Relaxed surfaces of SnZnNi6N2 (P4/mmm)

Miller indices refer to the conventional cell with roughly a = 3.8 Å, c = 7.6 Å. A slab's termination, or an adsorbate's site, needn't be the most stable one. Unless it was free, the lattice is the bulk crystal's, which may come from another functional.

A (001) slab (4 N, 12 Ni, 2 Sn and 2 Zn atoms), relaxed in RPBE with the first 10 atoms held:
20
Lattice="3.87 0 0 0 3.87 0 0 0 27.7612" pbc="T T F"
N 1.935 1.935 5.881
Ni 1.935 0 6.04
Ni 0 1.935 6.04
Zn 0 0 7.769
Ni 1.935 1.935 7.793
Ni 1.935 0 9.706
Ni 0 1.935 9.706
N 1.935 1.935 9.677
Sn 0 0 11.656
Ni 1.935 1.935 11.656
Ni 1.935 0 13.619
Ni 0 1.935 13.619
N 1.935 1.935 13.628
Ni 1.935 1.935 15.509
Zn 0 0 15.55
Ni 1.935 0 17.395
Ni 0 1.935 17.395
N 1.935 1.935 17.392
Ni 1.935 1.935 19.23
Sn 0 0 19.744

A (001) slab with H added as an adsorbate (1 H, 16 N, 48 Ni, 8 Sn and 8 Zn atoms), relaxed in RPBE with the first 40 atoms held:
81
Lattice="7.74 0 0 0 7.74 0 0 0 27.7612" pbc="T T F"
N 1.935 1.935 5.881
N 5.805 1.935 5.881
N 1.935 5.805 5.881
N 5.805 5.805 5.881
Ni 1.935 0 6.04
Ni 5.805 0 6.04
Ni 0 1.935 6.04
Ni 3.87 1.935 6.04
Ni 1.935 3.87 6.04
Ni 5.805 3.87 6.04
Ni 0 5.805 6.04
Ni 3.87 5.805 6.04
Zn 0 0 7.769
Zn 3.87 0 7.769
Ni 1.935 1.935 7.793
Ni 5.805 1.935 7.793
Zn 0 3.87 7.769
Zn 3.87 3.87 7.769
Ni 1.935 5.805 7.793
Ni 5.805 5.805 7.793
Ni 1.935 0 9.706
Ni 5.805 0 9.706
Ni 0 1.935 9.706
N 1.935 1.935 9.677
Ni 3.87 1.935 9.706
N 5.805 1.935 9.677
Ni 1.935 3.87 9.706
Ni 5.805 3.87 9.706
Ni 0 5.805 9.706
N 1.935 5.805 9.677
Ni 3.87 5.805 9.706
N 5.805 5.805 9.677
Sn 0 0 11.656
Sn 3.87 0 11.656
Ni 1.935 1.935 11.656
Ni 5.805 1.935 11.656
Sn 0 3.87 11.656
Sn 3.87 3.87 11.656
Ni 1.935 5.805 11.656
Ni 5.805 5.805 11.656
Ni 1.935 0.002 13.612
Ni 5.805 0 13.625
Ni 0.002 1.935 13.612
N 1.935 1.935 13.636
Ni 3.868 1.935 13.612
N 5.805 1.935 13.628
Ni 1.935 3.868 13.612
Ni 5.805 3.87 13.625
Ni 0 5.805 13.625
N 1.935 5.805 13.628
Ni 3.87 5.805 13.625
N 5.805 5.805 13.63
Ni 1.935 1.935 15.516
Ni 5.805 1.935 15.506
Ni 1.935 5.805 15.506
Ni 5.805 5.805 15.505
Zn 0.009 0.009 15.552
Zn 3.861 0.009 15.552
Zn 0.009 3.861 15.552
Zn 3.861 3.861 15.552
Ni 5.805 0.004 17.347
Ni 5.805 3.866 17.347
Ni 0.004 5.805 17.347
Ni 3.866 5.805 17.347
N 1.935 1.935 17.387
N 5.805 1.935 17.388
N 1.935 5.805 17.388
N 5.805 5.805 17.398
Ni 1.935 -0.001 17.452
Ni -0.001 1.935 17.452
Ni 3.871 1.935 17.452
Ni 1.935 3.871 17.452
Ni 5.805 1.935 19.233
Ni 1.935 5.805 19.233
Ni 5.805 5.805 19.222
Ni 1.935 1.935 19.277
Sn 0.015 0.015 19.722
Sn 3.855 0.015 19.722
Sn 0.015 3.855 19.722
Sn 3.855 3.855 19.722
H 1.935 1.935 20.79

A (001) slab with H added as an adsorbate (1 H, 16 N, 48 Ni, 8 Sn and 8 Zn atoms), relaxed in RPBE with the first 40 atoms held:
81
Lattice="7.74 0 0 0 7.74 0 0 0 27.7612" pbc="T T F"
Sn 0 0 5.523
Sn 3.87 0 5.523
Sn 0 3.87 5.523
Sn 3.87 3.87 5.523
Ni 1.935 1.935 6.032
Ni 5.805 1.935 6.032
Ni 1.935 5.805 6.032
Ni 5.805 5.805 6.032
Ni 1.935 0 7.871
Ni 5.805 0 7.871
Ni 0 1.935 7.871
N 1.935 1.935 7.87
Ni 3.87 1.935 7.871
N 5.805 1.935 7.87
Ni 1.935 3.87 7.871
Ni 5.805 3.87 7.871
Ni 0 5.805 7.871
N 1.935 5.805 7.87
Ni 3.87 5.805 7.871
N 5.805 5.805 7.87
Zn 0 0 9.748
Zn 3.87 0 9.748
Ni 1.935 1.935 9.748
Ni 5.805 1.935 9.748
Zn 0 3.87 9.748
Zn 3.87 3.87 9.748
Ni 1.935 5.805 9.748
Ni 5.805 5.805 9.748
N 1.935 1.935 11.626
N 5.805 1.935 11.626
N 1.935 5.805 11.626
N 5.805 5.805 11.626
Ni 1.935 0 11.656
Ni 5.805 0 11.656
Ni 0 1.935 11.656
Ni 3.87 1.935 11.656
Ni 1.935 3.87 11.656
Ni 5.805 3.87 11.656
Ni 0 5.805 11.656
Ni 3.87 5.805 11.656
Sn 0 0 13.609
Sn 3.87 0 13.619
Ni 1.929 1.941 13.608
Ni 5.811 1.941 13.608
Sn 0 3.87 13.622
Sn 3.87 3.87 13.609
Ni 1.929 5.799 13.608
Ni 5.811 5.799 13.608
Ni 1.931 0 15.581
Ni 5.809 0 15.581
Ni 0 1.905 15.581
N 1.935 1.935 15.586
Ni 3.87 1.939 15.581
N 5.805 1.935 15.586
Ni 1.965 3.87 15.581
Ni 5.775 3.87 15.581
Ni 0 5.835 15.581
N 1.935 5.805 15.586
Ni 3.87 5.801 15.581
N 5.805 5.805 15.586
Zn 0 3.87 17.392
Zn 0 0 17.545
Zn 3.87 0 17.487
Ni 1.94 1.93 17.481
Ni 5.8 1.93 17.481
Zn 3.87 3.87 17.545
Ni 1.94 5.81 17.481
Ni 5.8 5.81 17.481
Ni 1.947 0 19.218
Ni 5.793 0 19.218
Ni 3.87 1.923 19.218
Ni 3.87 5.817 19.218
Ni 0 2.055 19.31
Ni 1.815 3.87 19.31
Ni 5.925 3.87 19.31
Ni 0 5.685 19.31
N 1.948 1.922 19.384
N 5.792 1.922 19.384
N 1.948 5.818 19.384
N 5.792 5.818 19.384
H 0 3.87 19.703

A (001) slab with Cl added as an adsorbate (1 Cl, 16 N, 48 Ni, 8 Sn and 8 Zn atoms), relaxed in RPBE with the first 40 atoms held:
81
Lattice="7.74 0 0 0 7.74 0 0 0 27.7612" pbc="T T F"
N 1.935 1.935 5.881
N 5.805 1.935 5.881
N 1.935 5.805 5.881
N 5.805 5.805 5.881
Ni 1.935 0 6.04
Ni 5.805 0 6.04
Ni 0 1.935 6.04
Ni 3.87 1.935 6.04
Ni 1.935 3.87 6.04
Ni 5.805 3.87 6.04
Ni 0 5.805 6.04
Ni 3.87 5.805 6.04
Zn 0 0 7.769
Zn 3.87 0 7.769
Ni 1.935 1.935 7.793
Ni 5.805 1.935 7.793
Zn 0 3.87 7.769
Zn 3.87 3.87 7.769
Ni 1.935 5.805 7.793
Ni 5.805 5.805 7.793
Ni 1.935 0 9.706
Ni 5.805 0 9.706
Ni 0 1.935 9.706
N 1.935 1.935 9.677
Ni 3.87 1.935 9.706
N 5.805 1.935 9.677
Ni 1.935 3.87 9.706
Ni 5.805 3.87 9.706
Ni 0 5.805 9.706
N 1.935 5.805 9.677
Ni 3.87 5.805 9.706
N 5.805 5.805 9.677
Sn 0 0 11.656
Sn 3.87 0 11.656
Ni 1.935 1.935 11.656
Ni 5.805 1.935 11.656
Sn 0 3.87 11.656
Sn 3.87 3.87 11.656
Ni 1.935 5.805 11.656
Ni 5.805 5.805 11.656
Ni 1.935 0.007 13.622
Ni 5.805 0.003 13.622
Ni 0.007 1.935 13.622
Ni 3.863 1.935 13.622
N 5.805 1.935 13.626
Ni 1.935 3.863 13.622
Ni 5.805 3.867 13.622
Ni 0.003 5.805 13.622
N 1.935 5.805 13.626
Ni 3.867 5.805 13.622
N 5.805 5.805 13.621
N 1.935 1.935 13.661
Zn 0.015 0.015 15.547
Zn 3.855 0.015 15.547
Ni 5.805 1.935 15.505
Zn 0.015 3.855 15.547
Zn 3.855 3.855 15.547
Ni 1.935 5.805 15.505
Ni 5.805 5.805 15.488
Ni 1.935 1.935 15.553
Ni 5.805 0.006 17.326
Ni 5.805 3.864 17.326
Ni 0.006 5.805 17.326
Ni 3.864 5.805 17.326
N 5.805 1.935 17.389
N 1.935 5.805 17.389
N 5.805 5.805 17.375
Ni 1.935 0.001 17.461
Ni 0.001 1.935 17.461
N 1.935 1.935 17.46
Ni 3.869 1.935 17.461
Ni 1.935 3.869 17.461
Ni 5.805 1.935 19.233
Ni 1.935 5.805 19.233
Ni 5.805 5.805 19.192
Ni 1.935 1.935 19.31
Sn 3.903 3.903 19.721
Sn 7.707 3.903 19.721
Sn 3.903 7.707 19.721
Sn 7.707 7.707 19.721
Cl 1.935 1.935 21.581

A (001) slab with Cl added as an adsorbate (1 Cl, 16 N, 48 Ni, 8 Sn and 8 Zn atoms), relaxed in RPBE with the first 40 atoms held:
81
Lattice="7.74 0 0 0 7.74 0 0 0 27.7612" pbc="T T F"
N 1.935 1.935 5.881
N 5.805 1.935 5.881
N 1.935 5.805 5.881
N 5.805 5.805 5.881
Ni 1.935 0 6.04
Ni 5.805 0 6.04
Ni 0 1.935 6.04
Ni 3.87 1.935 6.04
Ni 1.935 3.87 6.04
Ni 5.805 3.87 6.04
Ni 0 5.805 6.04
Ni 3.87 5.805 6.04
Zn 0 0 7.769
Zn 3.87 0 7.769
Ni 1.935 1.935 7.793
Ni 5.805 1.935 7.793
Zn 0 3.87 7.769
Zn 3.87 3.87 7.769
Ni 1.935 5.805 7.793
Ni 5.805 5.805 7.793
Ni 1.935 0 9.706
Ni 5.805 0 9.706
Ni 0 1.935 9.706
N 1.935 1.935 9.677
Ni 3.87 1.935 9.706
N 5.805 1.935 9.677
Ni 1.935 3.87 9.706
Ni 5.805 3.87 9.706
Ni 0 5.805 9.706
N 1.935 5.805 9.677
Ni 3.87 5.805 9.706
N 5.805 5.805 9.677
Sn 0 0 11.656
Sn 3.87 0 11.656
Ni 1.935 1.935 11.656
Ni 5.805 1.935 11.656
Sn 0 3.87 11.656
Sn 3.87 3.87 11.656
Ni 1.935 5.805 11.656
Ni 5.805 5.805 11.656
Ni 5.808 0 13.629
Ni 0.003 1.923 13.593
N 1.937 1.938 13.642
Ni 3.868 1.929 13.588
N 5.803 1.939 13.628
Ni 5.797 3.87 13.609
Ni 0.003 5.817 13.593
N 1.937 5.802 13.642
Ni 3.868 5.811 13.588
N 5.803 5.801 13.628
Ni 1.933 0 13.683
Ni 1.94 3.87 13.677
Zn 3.903 0 15.496
Zn 7.698 0 15.512
Ni 1.946 1.997 15.528
Ni 5.822 1.959 15.508
Zn 0.001 3.87 15.537
Ni 1.946 5.743 15.528
Ni 5.822 5.781 15.508
Zn 3.862 3.87 15.596
Ni 1.949 0 17.049
Ni 5.741 0 17.269
Ni 0 2.016 17.326
Ni 0 5.724 17.326
N 1.92 1.922 17.427
N 5.8 1.925 17.391
Ni 5.762 3.87 17.445
N 1.92 5.818 17.427
N 5.8 5.815 17.391
Ni 3.85 1.978 17.532
Ni 3.85 5.762 17.532
Ni 1.974 3.87 17.718
Ni 1.784 1.348 19.192
Ni 5.889 1.856 19.231
Ni 5.889 5.884 19.231
Ni 1.784 6.392 19.192
Sn 3.952 3.87 19.747
Sn 7.734 3.87 19.709
Sn 4.008 0 19.776
Sn 7.51 0 20.259
Cl 7.418 0 22.695
